Crystal record: Ga3AuO6 (P-1)

This crystal was modelled from Sc3AuO6 (P-1; itself a constructed crystal) by replacing Sc by Ga.

The geometry is from PBEsol (VASP, 520 eV cutoff) under symmetry constraints. Single-point runs followed with the hybrid HSE06 (VASP) and r2SCAN (VASP). Values from the machine-learned potential MACE-MPA-0 follow a separate relaxation.

Computing times, on virtual CPUs of a shared Intel Xeon server
Method | k-points | One run
PBEsol (VASP) | 8×5×4 | 4.5 min on 1 CPU
r2SCAN (VASP) | 8×5×4 | 2.9 min on 4 CPUs
HSE06 (VASP) | 5×3×2 | 3.2 min on 16 CPUs
MACE-MPA-0 | n/a | under 1 s on 1 CPU
One run is the wall time to compute the 10-atom cell from scratch, at fixed geometry with those k-points, plus any analysis of its bands, orbitals and charges, which differs between methods.

The cell's proportions changed by 29% as it relaxed.

The crystal is triclinic (P-1). Its primitive cell in fractional coordinates:
a, b, c = 3.083, 5.194, 7.053 Å; α, β, γ = 82.03°, 84.81°, 78.05°
O 0.9724 0.1617 0.2394
O 0.0276 0.8383 0.7606
O 0.1305 0.6378 0.1438
O 0.8695 0.3622 0.8562
O 0.4178 0.2644 0.5229
O 0.5822 0.7356 0.4771
Ga 0 0 0.5
Ga 0.3654 0.4972 0.7193
Ga 0.6346 0.5028 0.2807
Au 0 0 0

Au has 4 O at 1.98 to 1.99 Å.

Band gap (eV): PBEsol gives 1.55, HSE06 gives 3.22, r2SCAN gives 1.95
Formation energy (eV/atom): PBEsol gives −1.458, MACE-MPA-0 gives −1.495
Volume per atom (Å³): PBEsol gives 10.92, MACE-MPA-0 gives 11.45
Bulk modulus (GPa): MACE-MPA-0 gives 137
Harmonic-mean electron mass (m_e): PBEsol gives 1.299, r2SCAN gives 1.440
Harmonic-mean hole mass (m_e): PBEsol gives 2.31, r2SCAN gives 2.41

In PBEsol the gap is nearly direct; the valence edge is mainly O p and Au d; the conduction edge is mainly Au d and O p.

At 0 K, MACE-MPA-0 finds no imaginary vibration in a supercell of 80 atoms.